Relaxed structures from a DFT study of C at the (11-24)[1-100] symmetric tilt grain boundary in hcp Ru

They can include metastable forms and reference structures, such as a clean host or a free molecule. Learned potentials proposed many of the starting structures, and made any amorphous part.

A periodic cell (1 C and 120 Ru atoms), relaxed in r2SCAN with the first 20 atoms held:
121
Lattice="4.6836 -6.8859 0 4.6836 6.8859 0 0 0 25.7668" pbc="T T T"
Ru 4.286 -2.728 0
Ru 2.739 0.715 0
Ru 7.423 0.715 0
Ru 4.286 4.158 0
Ru 5.076 -5.179 1.162
Ru 1.949 -1.736 1.162
Ru 6.634 -1.736 1.162
Ru 5.076 1.707 1.162
Ru 4.274 -0.718 1.78
Ru 2.751 2.725 1.78
Ru 7.434 2.725 1.78
Ru 4.275 6.168 1.78
Ru 4.274 -0.718 23.987
Ru 2.751 2.725 23.987
Ru 7.434 2.725 23.987
Ru 4.275 6.168 23.987
Ru 5.076 -5.179 24.605
Ru 1.949 -1.736 24.605
Ru 6.634 -1.736 24.605
Ru 5.076 1.707 24.605
Ru 5.045 -3.054 2.61
Ru 1.983 0.389 2.61
Ru 6.667 0.389 2.61
Ru 5.045 3.832 2.61
Ru 4.258 -5.441 3.551
Ru 2.773 -1.997 3.551
Ru 7.456 -1.997 3.551
Ru 4.257 1.445 3.551
Ru 5.076 -0.934 4.325
Ru 1.956 2.511 4.325
Ru 6.64 2.51 4.325
Ru 5.077 5.953 4.325
Ru 4.304 -3.32 5.176
Ru 2.728 0.123 5.177
Ru 7.414 0.123 5.175
Ru 4.303 3.566 5.176
Ru 5.084 -5.692 5.992
Ru 1.952 -2.25 5.994
Ru 6.636 -2.248 5.993
Ru 5.084 1.195 5.992
Ru 4.295 -1.198 6.855
Ru 2.743 2.242 6.855
Ru 7.426 2.242 6.854
Ru 4.294 5.686 6.858
Ru 5.076 -3.575 7.672
Ru 1.964 -0.131 7.673
Ru 6.65 -0.132 7.672
Ru 5.073 3.317 7.668
Ru 4.304 -5.958 8.526
Ru 2.737 -2.519 8.524
Ru 7.423 -2.519 8.524
Ru 4.303 0.929 8.525
Ru 5.121 -1.448 9.299
Ru 1.925 1.989 9.298
Ru 6.598 1.989 9.295
Ru 5.118 5.435 9.302
Ru 4.345 -3.827 10.22
Ru 2.716 -0.398 10.233
Ru 7.392 -0.407 10.229
Ru 4.332 3.049 10.245
Ru 5.104 -6.172 11.082
Ru 1.942 -2.734 11.065
Ru 6.627 -2.735 11.077
Ru 5.099 0.712 11.079
Ru 7.46 1.714 11.647
Ru 4.3 -1.708 11.692
Ru 2.743 1.727 11.693
Ru 4.295 5.179 11.7
Ru 5.09 -4.136 12.811
Ru 1.96 -0.728 12.831
Ru 6.61 -0.71 12.853
Ru 5.039 2.748 12.854
Ru 7.275 1.847 13.932
Ru 4.268 -1.689 14.026
Ru 2.739 1.749 14.028
Ru 4.267 5.156 14.03
Ru 1.893 -2.68 14.63
Ru 6.589 -2.739 14.619
Ru 0.484 0.694 14.577
Ru 5.046 0.712 14.65
Ru 4.365 -3.738 15.474
Ru 7.323 -0.46 15.511
Ru 2.673 -0.374 15.492
Ru 4.322 3.05 15.516
C 8.242 1.328 15.57
Ru 5.113 5.403 16.441
Ru 5.104 -1.446 16.451
Ru 1.939 2.004 16.45
Ru 6.512 1.992 16.48
Ru 2.722 -2.504 17.222
Ru 7.406 -2.499 17.217
Ru 4.277 0.929 17.228
Ru 4.336 -5.995 17.318
Ru 5.067 -3.56 18.092
Ru 1.945 -0.13 18.078
Ru 6.621 -0.136 18.11
Ru 5.037 3.326 18.101
Ru 4.287 -1.2 18.903
Ru 2.732 2.242 18.912
Ru 7.409 2.256 18.929
Ru 4.282 5.696 18.911
Ru 5.083 -5.685 19.799
Ru 1.939 -2.252 19.765
Ru 6.631 -2.248 19.767
Ru 5.07 1.195 19.775
Ru 4.299 -3.322 20.585
Ru 2.723 0.121 20.587
Ru 7.401 0.123 20.596
Ru 4.293 3.56 20.596
Ru 5.071 -0.934 21.438
Ru 1.952 2.509 21.443
Ru 6.632 2.511 21.442
Ru 5.069 5.952 21.442
Ru 4.248 -5.44 22.224
Ru 2.768 -1.994 22.214
Ru 7.451 -1.996 22.216
Ru 4.253 1.447 22.218
Ru 5.043 -3.054 23.154
Ru 1.98 0.388 23.154
Ru 6.663 0.389 23.158
Ru 5.043 3.831 23.157

A periodic cell (1 C and 120 Ru atoms), relaxed in r2SCAN with the first 20 atoms held:
121
Lattice="4.6836 -6.8859 0 4.6836 6.8859 0 0 0 25.7668" pbc="T T T"
Ru 4.286 -2.728 0
Ru 2.739 0.715 0
Ru 7.423 0.715 0
Ru 4.286 4.158 0
Ru 5.076 -5.179 1.162
Ru 1.949 -1.736 1.162
Ru 6.634 -1.736 1.162
Ru 5.076 1.707 1.162
Ru 4.274 -0.718 1.78
Ru 2.751 2.725 1.78
Ru 7.434 2.725 1.78
Ru 4.275 6.168 1.78
Ru 4.274 -0.718 23.987
Ru 2.751 2.725 23.987
Ru 7.434 2.725 23.987
Ru 4.275 6.168 23.987
Ru 5.076 -5.179 24.605
Ru 1.949 -1.736 24.605
Ru 6.634 -1.736 24.605
Ru 5.076 1.707 24.605
Ru 5.043 -3.05 2.607
Ru 1.985 0.391 2.607
Ru 6.668 0.395 2.604
Ru 5.043 3.837 2.608
Ru 4.256 -5.432 3.544
Ru 2.774 -1.989 3.544
Ru 7.457 -1.988 3.55
Ru 4.26 1.459 3.544
Ru 5.078 -0.923 4.319
Ru 1.957 2.522 4.319
Ru 6.642 2.521 4.318
Ru 5.078 5.965 4.317
Ru 4.304 -3.303 5.173
Ru 2.734 0.136 5.158
Ru 7.415 0.132 5.173
Ru 4.306 3.581 5.172
Ru 5.079 -5.663 5.978
Ru 1.959 -2.233 5.981
Ru 6.633 -2.232 5.989
Ru 5.094 1.209 5.982
Ru 4.296 -1.18 6.842
Ru 2.745 2.265 6.837
Ru 7.431 2.256 6.842
Ru 4.299 5.713 6.849
Ru 1.938 -0.108 7.615
Ru 5.07 -3.558 7.672
Ru 6.663 -0.111 7.676
Ru 5.084 3.35 7.657
Ru 4.301 -5.941 8.523
Ru 2.733 -2.503 8.519
Ru 7.439 -2.491 8.523
Ru 4.343 0.974 8.485
Ru 5.123 -1.419 9.285
Ru 1.937 2.041 9.283
Ru 6.614 2.026 9.3
Ru 5.11 5.45 9.314
Ru 2.824 -0.386 9.998
Ru 4.362 3.071 10.217
Ru 4.32 -3.805 10.258
Ru 7.395 -0.366 10.265
Ru 5.028 -6.158 11.027
Ru 1.936 -2.706 11.107
Ru 6.567 -2.667 11.073
Ru 5.116 0.723 11.058
Ru 4.288 -1.679 11.717
C 2.107 0.096 11.659
Ru 7.4 1.774 11.733
Ru 4.246 5.129 11.727
Ru 2.765 1.915 11.771
Ru 5.063 -4.152 12.928
Ru 6.616 -0.745 12.921
Ru 5.072 2.707 12.872
Ru 1.819 -0.815 13.246
Ru 4.256 -1.742 14.065
Ru 2.711 1.688 14.091
Ru 7.436 1.666 14.062
Ru 4.239 5.121 14.085
Ru 6.581 -2.777 14.713
Ru 5.074 0.671 14.693
Ru 5.047 -6.211 14.759
Ru 1.937 -2.843 14.784
Ru 4.301 -3.863 15.548
Ru 7.361 -0.438 15.547
Ru 4.302 3.001 15.533
Ru 2.715 -0.446 15.62
Ru 5.092 -1.473 16.472
Ru 6.589 1.95 16.476
Ru 1.907 1.959 16.492
Ru 5.088 5.407 16.487
Ru 4.276 -5.988 17.265
Ru 2.715 -2.559 17.277
Ru 7.404 -2.552 17.258
Ru 4.291 0.903 17.262
Ru 5.055 -3.599 18.105
Ru 1.943 -0.164 18.12
Ru 6.631 -0.165 18.107
Ru 5.055 3.288 18.105
Ru 4.279 -1.224 18.924
Ru 2.727 2.216 18.928
Ru 7.407 2.213 18.927
Ru 4.277 5.659 18.925
Ru 5.07 -5.708 19.789
Ru 1.937 -2.272 19.789
Ru 6.621 -2.269 19.783
Ru 5.073 1.173 19.785
Ru 4.293 -3.338 20.603
Ru 2.719 0.105 20.605
Ru 7.402 0.105 20.602
Ru 4.295 3.547 20.601
Ru 5.069 -0.948 21.448
Ru 5.068 5.941 21.45
Ru 1.947 2.497 21.45
Ru 6.63 2.496 21.451
Ru 4.25 -5.453 22.223
Ru 2.767 -2.009 22.223
Ru 7.45 -2.011 22.22
Ru 4.251 1.433 22.223
Ru 5.043 -3.059 23.161
Ru 1.978 0.383 23.163
Ru 6.662 0.384 23.163
Ru 5.043 3.826 23.16

A periodic cell (1 C and 120 Ru atoms), relaxed in r2SCAN with the first 20 atoms held:
121
Lattice="4.6836 -6.8859 0 4.6836 6.8859 0 0 0 25.7668" pbc="T T T"
Ru 4.286 -2.728 0
Ru 2.739 0.715 0
Ru 7.423 0.715 0
Ru 4.286 4.158 0
Ru 5.076 -5.179 1.162
Ru 1.949 -1.736 1.162
Ru 6.634 -1.736 1.162
Ru 5.076 1.707 1.162
Ru 4.274 -0.718 1.78
Ru 2.751 2.725 1.78
Ru 7.434 2.725 1.78
Ru 4.275 6.168 1.78
Ru 4.274 -0.718 23.987
Ru 2.751 2.725 23.987
Ru 7.434 2.725 23.987
Ru 4.275 6.168 23.987
Ru 5.076 -5.179 24.605
Ru 1.949 -1.736 24.605
Ru 6.634 -1.736 24.605
Ru 5.076 1.707 24.605
Ru 5.05 -3.058 2.611
Ru 1.988 0.387 2.608
Ru 6.67 0.386 2.61
Ru 5.049 3.829 2.609
Ru 2.782 -2.005 3.549
Ru 7.467 -2.003 3.548
Ru 4.266 -5.446 3.553
Ru 4.269 1.441 3.551
Ru 5.084 -0.945 4.332
Ru 1.968 2.501 4.324
Ru 6.651 2.497 4.332
Ru 5.091 5.945 4.32
Ru 4.315 -3.334 5.178
Ru 2.752 0.109 5.168
Ru 7.428 0.107 5.183
Ru 4.323 3.556 5.176
Ru 5.103 -5.702 5.998
Ru 1.972 -2.26 5.995
Ru 6.639 -2.263 5.976
Ru 5.103 1.179 5.996
Ru 2.765 2.224 6.839
Ru 7.447 2.225 6.85
Ru 4.333 5.685 6.841
Ru 4.32 -1.214 6.879
Ru 5.075 -3.578 7.677
Ru 1.998 -0.164 7.653
Ru 6.668 -0.162 7.7
Ru 5.115 3.292 7.675
Ru 4.309 -5.97 8.543
Ru 2.766 -2.535 8.544
Ru 7.458 -2.519 8.474
Ru 4.34 0.903 8.525
Ru 1.891 1.915 9.275
Ru 6.675 1.953 9.294
Ru 5.151 5.434 9.301
Ru 5.148 -1.456 9.356
Ru 2.704 -0.397 10.218
Ru 4.391 -3.816 10.295
Ru 7.39 -0.421 10.276
Ru 4.482 3.019 10.277
C 2.597 3.507 10.251
Ru 5.1 -6.17 11.106
Ru 1.945 -2.712 11.113
Ru 5.12 0.693 11.096
Ru 2.773 1.701 11.711
Ru 7.433 1.737 11.716
Ru 4.34 5.206 11.729
Ru 6.483 -2.664 11.781
Ru 4.207 -1.67 11.766
Ru 1.917 -0.688 12.858
Ru 5.085 2.733 12.908
Ru 4.939 -4.247 12.974
Ru 6.583 -0.515 13.017
Ru 2.685 1.761 14.04
Ru 4.221 -1.691 14.085
Ru 7.357 1.814 14.079
Ru 4.215 5.193 14.056
Ru 6.568 -2.703 14.635
Ru 5.044 -6.165 14.721
Ru 1.881 -2.685 14.683
Ru 5.023 0.739 14.715
Ru 2.653 -0.351 15.519
Ru 4.269 3.077 15.525
Ru 4.279 -3.815 15.561
Ru 7.342 -0.353 15.554
Ru 5.073 -1.429 16.466
Ru 1.877 2.028 16.456
Ru 6.553 2.023 16.474
Ru 5.064 5.454 16.457
Ru 2.692 -2.488 17.241
Ru 7.376 -2.485 17.24
Ru 4.258 -5.937 17.25
Ru 4.252 0.95 17.254
Ru 5.033 -3.55 18.096
Ru 1.921 -0.107 18.09
Ru 6.607 -0.108 18.093
Ru 5.027 3.334 18.088
Ru 4.259 -1.182 18.91
Ru 2.704 2.263 18.909
Ru 7.389 2.267 18.916
Ru 4.26 5.705 18.91
Ru 5.053 -5.678 19.772
Ru 1.921 -2.232 19.771
Ru 6.606 -2.233 19.772
Ru 5.054 1.212 19.772
Ru 4.282 -3.305 20.593
Ru 2.703 0.138 20.589
Ru 7.387 0.138 20.593
Ru 4.28 3.577 20.59
Ru 5.056 -0.921 21.441
Ru 1.936 2.52 21.441
Ru 6.619 2.519 21.441
Ru 5.056 5.964 21.439
Ru 4.242 -5.431 22.216
Ru 2.757 -1.988 22.215
Ru 7.441 -1.988 22.215
Ru 4.242 1.455 22.216
Ru 5.038 -3.051 23.155
Ru 1.976 0.392 23.155
Ru 6.66 0.391 23.156
Ru 5.037 3.836 23.155

A periodic cell (120 Ru atoms), relaxed in r2SCAN with the first 20 atoms held:
120
Lattice="4.6836 -6.8859 0 4.6836 6.8859 0 0 0 25.7668" pbc="T T T"
Ru 4.286 -2.728 0
Ru 2.739 0.715 0
Ru 7.423 0.715 0
Ru 4.286 4.158 0
Ru 5.076 -5.179 1.162
Ru 1.949 -1.736 1.162
Ru 6.634 -1.736 1.162
Ru 5.076 1.707 1.162
Ru 4.274 -0.718 1.78
Ru 2.751 2.725 1.78
Ru 7.434 2.725 1.78
Ru 4.275 6.168 1.78
Ru 4.274 -0.718 23.987
Ru 2.751 2.725 23.987
Ru 7.434 2.725 23.987
Ru 4.275 6.168 23.987
Ru 5.076 -5.179 24.605
Ru 1.949 -1.736 24.605
Ru 6.634 -1.736 24.605
Ru 5.076 1.707 24.605
Ru 5.044 -3.055 2.616
Ru 1.981 0.388 2.616
Ru 6.665 0.388 2.616
Ru 5.044 3.831 2.616
Ru 4.255 -5.441 3.559
Ru 2.77 -1.999 3.559
Ru 7.454 -1.998 3.56
Ru 4.255 1.445 3.559
Ru 5.073 -0.935 4.336
Ru 1.953 2.508 4.336
Ru 6.636 2.508 4.336
Ru 5.073 5.951 4.336
Ru 4.3 -3.321 5.191
Ru 2.726 0.121 5.19
Ru 7.409 0.121 5.19
Ru 4.3 3.565 5.191
Ru 5.079 -5.695 6.008
Ru 1.947 -2.252 6.009
Ru 6.63 -2.252 6.009
Ru 5.079 1.191 6.008
Ru 4.289 -1.203 6.876
Ru 2.737 2.24 6.875
Ru 7.421 2.24 6.875
Ru 4.289 5.683 6.876
Ru 5.068 -3.576 7.694
Ru 1.958 -0.133 7.695
Ru 6.642 -0.133 7.695
Ru 5.068 3.31 7.694
Ru 4.295 -5.962 8.549
Ru 2.731 -2.52 8.548
Ru 7.415 -2.52 8.548
Ru 4.295 0.923 8.549
Ru 5.113 -1.456 9.325
Ru 1.913 1.987 9.324
Ru 6.597 1.987 9.324
Ru 5.113 5.43 9.325
Ru 4.324 -3.841 10.268
Ru 2.702 -0.398 10.268
Ru 7.386 -0.398 10.268
Ru 4.324 3.045 10.268
Ru 5.093 -6.178 11.106
Ru 1.933 -2.735 11.106
Ru 6.617 -2.735 11.106
Ru 5.093 0.708 11.107
Ru 4.292 -1.716 11.721
Ru 2.734 1.728 11.721
Ru 7.418 1.727 11.721
Ru 4.292 5.171 11.721
Ru 5.082 -4.167 12.885
Ru 1.946 -0.724 12.884
Ru 6.629 -0.724 12.884
Ru 5.083 2.72 12.885
Ru 4.292 -1.717 14.046
Ru 2.737 1.726 14.046
Ru 7.421 1.726 14.046
Ru 4.292 5.169 14.046
Ru 5.094 -6.178 14.662
Ru 1.936 -2.735 14.662
Ru 6.62 -2.735 14.662
Ru 5.093 0.708 14.661
Ru 4.325 -3.841 15.501
Ru 2.704 -0.398 15.5
Ru 7.388 -0.398 15.5
Ru 4.325 3.045 15.501
Ru 5.114 -1.455 16.443
Ru 1.915 1.988 16.442
Ru 6.598 1.987 16.442
Ru 5.114 5.431 16.443
Ru 4.296 -5.963 17.22
Ru 2.732 -2.52 17.22
Ru 7.415 -2.52 17.22
Ru 4.296 0.923 17.219
Ru 5.067 -3.575 18.072
Ru 1.961 -0.133 18.072
Ru 6.645 -0.133 18.072
Ru 5.067 3.311 18.072
Ru 4.29 -1.204 18.892
Ru 2.737 2.239 18.892
Ru 7.421 2.239 18.892
Ru 4.29 5.682 18.892
Ru 5.079 -5.694 19.759
Ru 1.949 -2.251 19.759
Ru 6.632 -2.252 19.758
Ru 5.079 1.192 19.759
Ru 4.302 -3.323 20.578
Ru 2.725 0.121 20.578
Ru 7.409 0.121 20.578
Ru 4.302 3.563 20.578
Ru 5.074 -0.935 21.431
Ru 1.954 2.508 21.43
Ru 6.638 2.508 21.43
Ru 5.074 5.951 21.431
Ru 4.256 -5.443 22.207
Ru 2.771 -1.999 22.208
Ru 7.455 -1.999 22.208
Ru 4.256 1.443 22.207
Ru 5.045 3.83 23.15
Ru 5.045 -3.055 23.15
Ru 1.981 0.388 23.151
Ru 6.665 0.388 23.151

A slab (120 Ru atoms, net moment 7.8 μB), relaxed in r2SCAN with the first 20 atoms held:
120
Lattice="4.6836 -6.8859 0 4.6836 6.8859 0 0 0 37.31" pbc="T T F"
Ru 4.282 -0.714 16.456
Ru 2.748 2.728 16.456
Ru 7.431 2.728 16.456
Ru 4.282 6.171 16.456
Ru 5.079 -5.176 17.073
Ru 1.951 -1.733 17.073
Ru 6.635 -1.733 17.073
Ru 5.079 1.71 17.073
Ru 4.289 -2.728 18.236
Ru 2.741 0.715 18.236
Ru 7.425 0.715 18.236
Ru 4.289 4.158 18.236
Ru 5.076 -5.18 19.398
Ru 1.954 -1.737 19.398
Ru 6.637 -1.737 19.398
Ru 5.076 1.706 19.398
Ru 4.279 -0.718 20.015
Ru 2.751 2.725 20.015
Ru 7.434 2.725 20.015
Ru 4.279 6.168 20.015
Ru 4.288 -1.723 6.493
Ru 2.744 1.719 6.494
Ru 7.428 1.719 6.493
Ru 4.288 5.163 6.493
Ru 5.06 -6.206 7.266
Ru 1.971 -2.763 7.266
Ru 6.654 -2.763 7.266
Ru 5.06 0.68 7.266
Ru 4.315 -3.808 7.983
Ru 2.716 -0.365 7.982
Ru 7.399 -0.365 7.982
Ru 4.314 3.078 7.983
Ru 5.087 -1.439 8.864
Ru 1.945 2.004 8.864
Ru 6.628 2.004 8.863
Ru 5.087 5.447 8.864
Ru 4.294 -5.951 9.701
Ru 2.737 -2.508 9.701
Ru 7.42 -2.508 9.701
Ru 4.294 0.935 9.701
Ru 5.073 -3.574 10.542
Ru 1.958 -0.131 10.542
Ru 6.641 -0.131 10.542
Ru 5.073 3.312 10.542
Ru 4.296 -1.192 11.364
Ru 2.735 2.251 11.365
Ru 7.419 2.251 11.365
Ru 4.296 5.694 11.364
Ru 5.087 -5.692 12.215
Ru 1.944 -2.248 12.215
Ru 6.628 -2.248 12.215
Ru 5.087 1.194 12.215
Ru 4.302 -3.312 13.053
Ru 2.729 0.131 13.053
Ru 7.412 0.131 13.053
Ru 4.302 3.574 13.053
Ru 5.075 -0.923 13.898
Ru 1.956 2.52 13.898
Ru 6.639 2.52 13.898
Ru 5.075 5.963 13.898
Ru 4.259 -5.429 14.677
Ru 2.771 -1.987 14.677
Ru 7.455 -1.987 14.677
Ru 4.26 1.457 14.677
Ru 5.048 -3.056 15.612
Ru 1.982 0.387 15.612
Ru 6.666 0.387 15.612
Ru 5.048 3.829 15.612
Ru 5.046 -3.054 20.854
Ru 1.984 0.389 20.854
Ru 6.668 0.389 20.854
Ru 5.046 3.832 20.854
Ru 4.259 -5.436 21.795
Ru 2.771 -1.993 21.796
Ru 7.455 -1.993 21.796
Ru 4.259 1.45 21.795
Ru 5.075 -0.932 22.576
Ru 1.956 2.512 22.577
Ru 6.639 2.512 22.577
Ru 5.075 5.954 22.576
Ru 4.304 -3.316 23.426
Ru 2.726 0.127 23.426
Ru 7.41 0.127 23.426
Ru 4.304 3.57 23.426
Ru 5.084 -5.683 24.243
Ru 1.946 -2.24 24.243
Ru 6.63 -2.24 24.243
Ru 5.084 1.203 24.242
Ru 4.294 -1.197 25.11
Ru 2.736 2.245 25.11
Ru 7.419 2.245 25.11
Ru 4.294 5.689 25.11
Ru 5.077 -3.579 25.937
Ru 1.952 -0.136 25.938
Ru 6.636 -0.136 25.938
Ru 5.077 3.307 25.937
Ru 4.3 -5.955 26.769
Ru 2.729 -2.512 26.769
Ru 7.413 -2.512 26.77
Ru 4.3 0.931 26.769
Ru 5.08 -1.441 27.603
Ru 1.95 2.002 27.602
Ru 6.633 2.002 27.602
Ru 5.08 5.445 27.603
Ru 4.287 -3.831 28.451
Ru 2.742 -0.389 28.451
Ru 7.426 -0.389 28.451
Ru 4.287 3.055 28.451
Ru 5.058 -6.191 29.319
Ru 1.97 -2.748 29.319
Ru 6.654 -2.748 29.319
Ru 5.058 0.695 29.319
Ru 4.312 -1.701 30.047
Ru 2.717 1.742 30.047
Ru 7.4 1.742 30.047
Ru 4.313 5.185 30.047
Ru 5.083 -4.108 30.816
Ru 1.948 -0.663 30.816
Ru 6.631 -0.663 30.817
Ru 5.082 2.778 30.816

A slab (119 Ru atoms, net moment 5.8 μB), relaxed in r2SCAN with the first 20 atoms held:
119
Lattice="4.6836 -6.8859 0 4.6836 6.8859 0 0 0 37.31" pbc="T T F"
Ru 4.282 -0.714 16.456
Ru 2.748 2.728 16.456
Ru 7.431 2.728 16.456
Ru 4.282 6.171 16.456
Ru 5.079 -5.176 17.073
Ru 1.951 -1.733 17.073
Ru 6.635 -1.733 17.073
Ru 5.079 1.71 17.073
Ru 4.289 -2.728 18.236
Ru 2.741 0.715 18.236
Ru 7.425 0.715 18.236
Ru 4.289 4.158 18.236
Ru 5.076 -5.18 19.398
Ru 1.954 -1.737 19.398
Ru 6.637 -1.737 19.398
Ru 5.076 1.706 19.398
Ru 4.279 -0.718 20.015
Ru 2.751 2.725 20.015
Ru 7.434 2.725 20.015
Ru 4.279 6.168 20.015
Ru 4.287 -1.722 6.493
Ru 2.744 1.72 6.493
Ru 7.427 1.72 6.494
Ru 4.287 5.164 6.493
Ru 5.06 -6.205 7.266
Ru 1.97 -2.763 7.266
Ru 6.654 -2.763 7.266
Ru 5.06 0.68 7.266
Ru 4.314 -3.807 7.983
Ru 2.715 -0.365 7.982
Ru 7.399 -0.365 7.982
Ru 4.314 3.079 7.983
Ru 5.087 -1.439 8.864
Ru 1.944 2.005 8.864
Ru 6.628 2.005 8.864
Ru 5.087 5.447 8.864
Ru 4.294 -5.95 9.701
Ru 2.736 -2.507 9.701
Ru 7.42 -2.507 9.701
Ru 4.294 0.936 9.701
Ru 5.073 -3.573 10.542
Ru 1.957 -0.13 10.542
Ru 6.641 -0.13 10.542
Ru 5.073 3.312 10.542
Ru 4.296 -1.191 11.364
Ru 2.735 2.251 11.365
Ru 7.419 2.251 11.365
Ru 4.296 5.695 11.364
Ru 5.087 -5.691 12.215
Ru 1.944 -2.248 12.215
Ru 6.628 -2.248 12.215
Ru 5.087 1.195 12.215
Ru 4.302 -3.311 13.053
Ru 2.729 0.132 13.053
Ru 7.412 0.132 13.053
Ru 4.302 3.575 13.053
Ru 5.075 -0.923 13.898
Ru 1.955 2.52 13.898
Ru 6.639 2.521 13.898
Ru 5.075 5.963 13.898
Ru 4.259 -5.429 14.677
Ru 2.771 -1.987 14.677
Ru 7.455 -1.986 14.677
Ru 4.259 1.457 14.677
Ru 5.048 -3.056 15.612
Ru 1.982 0.387 15.612
Ru 6.666 0.387 15.612
Ru 5.048 3.83 15.612
Ru 5.047 -3.054 20.855
Ru 1.983 0.387 20.857
Ru 6.667 0.388 20.856
Ru 5.047 3.829 20.858
Ru 4.259 -5.435 21.796
Ru 2.772 -1.994 21.796
Ru 7.453 -1.992 21.797
Ru 4.258 1.453 21.792
Ru 5.076 -0.929 22.575
Ru 1.956 2.512 22.578
Ru 6.639 2.514 22.573
Ru 5.075 5.956 22.577
Ru 4.306 -3.316 23.427
Ru 2.728 0.128 23.421
Ru 7.411 0.127 23.423
Ru 4.303 3.573 23.425
Ru 5.086 -5.68 24.247
Ru 1.947 -2.239 24.244
Ru 5.084 1.199 24.244
Ru 6.629 -2.248 24.251
Ru 4.293 -1.194 25.107
Ru 2.733 2.243 25.113
Ru 7.422 2.247 25.104
Ru 4.297 5.693 25.112
Ru 5.076 -3.575 25.949
Ru 1.954 -0.144 25.937
Ru 6.634 -0.138 25.926
Ru 5.077 3.316 25.931
Ru 4.297 -5.949 26.777
Ru 2.739 -2.52 26.77
Ru 7.41 -2.517 26.768
Ru 4.308 0.941 26.767
Ru 5.081 -1.451 27.605
Ru 1.945 2 27.614
Ru 6.628 1.993 27.587
Ru 5.08 5.464 27.621
Ru 2.754 -0.405 28.43
Ru 7.425 -0.395 28.433
Ru 4.29 3.073 28.442
Ru 4.324 -3.813 28.513
Ru 5.052 -6.191 29.299
Ru 6.629 -2.754 29.273
Ru 1.98 -2.75 29.302
Ru 5.069 0.713 29.322
Ru 4.332 -1.649 30.034
Ru 2.759 1.681 30.031
Ru 7.363 1.731 29.978
Ru 4.293 5.203 30.08
Ru 1.93 -0.665 30.782
Ru 6.637 -0.689 30.79
Ru 5.069 2.803 30.808

A slab (1 C and 119 Ru atoms, net moment 5 μB), relaxed in r2SCAN with the first 20 atoms held:
120
Lattice="4.6836 -6.8859 0 4.6836 6.8859 0 0 0 37.31" pbc="T T F"
Ru 4.282 -0.715 16.455
Ru 2.748 2.728 16.455
Ru 7.431 2.728 16.455
Ru 4.282 6.171 16.455
Ru 5.079 -5.176 17.073
Ru 1.951 -1.733 17.073
Ru 6.635 -1.733 17.073
Ru 5.079 1.71 17.073
Ru 4.288 -2.728 18.237
Ru 2.741 0.715 18.237
Ru 7.425 0.715 18.237
Ru 4.289 4.158 18.237
Ru 5.077 -5.18 19.399
Ru 1.953 -1.737 19.399
Ru 6.638 -1.737 19.399
Ru 5.076 1.706 19.399
Ru 4.279 -0.718 20.015
Ru 2.751 2.725 20.015
Ru 7.434 2.725 20.015
Ru 4.279 6.168 20.015
Ru 4.287 -1.722 6.493
Ru 2.744 1.72 6.493
Ru 7.427 1.72 6.493
Ru 4.287 5.163 6.493
Ru 5.06 -6.206 7.266
Ru 1.97 -2.763 7.266
Ru 6.654 -2.763 7.266
Ru 5.06 0.68 7.266
Ru 4.314 -3.807 7.983
Ru 2.715 -0.365 7.982
Ru 7.399 -0.365 7.982
Ru 4.314 3.079 7.983
Ru 5.087 -1.439 8.863
Ru 1.944 2.005 8.863
Ru 6.628 2.005 8.863
Ru 5.087 5.447 8.864
Ru 4.294 -5.95 9.701
Ru 2.736 -2.508 9.701
Ru 7.42 -2.508 9.701
Ru 4.294 0.936 9.701
Ru 5.073 -3.574 10.542
Ru 1.957 -0.13 10.542
Ru 6.641 -0.13 10.541
Ru 5.073 3.312 10.542
Ru 4.295 -1.191 11.364
Ru 2.735 2.251 11.365
Ru 7.418 2.251 11.364
Ru 4.295 5.694 11.364
Ru 5.087 -5.691 12.215
Ru 1.944 -2.248 12.215
Ru 6.628 -2.248 12.215
Ru 5.086 1.194 12.215
Ru 4.302 -3.311 13.053
Ru 2.729 0.132 13.053
Ru 7.412 0.132 13.053
Ru 4.302 3.575 13.053
Ru 5.075 -0.923 13.898
Ru 1.955 2.52 13.898
Ru 6.639 2.521 13.898
Ru 5.075 5.963 13.898
Ru 4.259 -5.429 14.676
Ru 2.771 -1.986 14.677
Ru 7.454 -1.986 14.677
Ru 4.26 1.457 14.677
Ru 5.048 -3.056 15.612
Ru 1.982 0.387 15.612
Ru 6.666 0.387 15.612
Ru 5.048 3.83 15.612
Ru 5.047 -3.055 20.855
Ru 1.983 0.387 20.858
Ru 6.667 0.388 20.856
Ru 5.046 3.828 20.859
Ru 4.259 -5.435 21.794
Ru 2.773 -1.993 21.794
Ru 7.453 -1.992 21.797
Ru 4.259 1.454 21.793
Ru 5.078 -0.929 22.574
Ru 1.956 2.513 22.578
Ru 6.639 2.514 22.573
Ru 5.075 5.956 22.578
Ru 4.305 -3.315 23.428
Ru 2.728 0.129 23.421
Ru 7.412 0.126 23.424
Ru 4.304 3.573 23.427
Ru 5.084 -5.68 24.244
Ru 1.947 -2.241 24.244
Ru 5.084 1.202 24.246
Ru 6.631 -2.248 24.251
Ru 4.293 -1.194 25.099
Ru 2.733 2.245 25.111
Ru 7.422 2.246 25.104
Ru 4.299 5.691 25.119
Ru 5.076 -3.577 25.945
Ru 1.952 -0.141 25.938
Ru 6.636 -0.141 25.931
Ru 5.075 3.309 25.936
Ru 4.3 -5.952 26.781
Ru 2.74 -2.516 26.772
Ru 7.411 -2.512 26.768
Ru 4.303 0.939 26.772
Ru 5.077 -1.435 27.594
Ru 1.947 2.002 27.607
Ru 6.624 1.991 27.585
Ru 5.089 5.469 27.618
Ru 2.756 -0.408 28.432
Ru 7.408 -0.391 28.444
Ru 4.308 3.07 28.433
Ru 4.334 -3.798 28.488
Ru 5.06 -6.177 29.291
Ru 1.992 -2.753 29.311
Ru 6.597 -2.748 29.33
Ru 5.064 0.717 29.316
Ru 4.316 -1.638 30.024
Ru 7.406 1.732 29.962
Ru 2.702 1.689 30.079
Ru 4.31 5.193 30.101
C 3.312 3.505 30.688
Ru 1.929 -0.662 30.798
Ru 6.594 -0.607 30.819
Ru 5.146 2.766 30.873
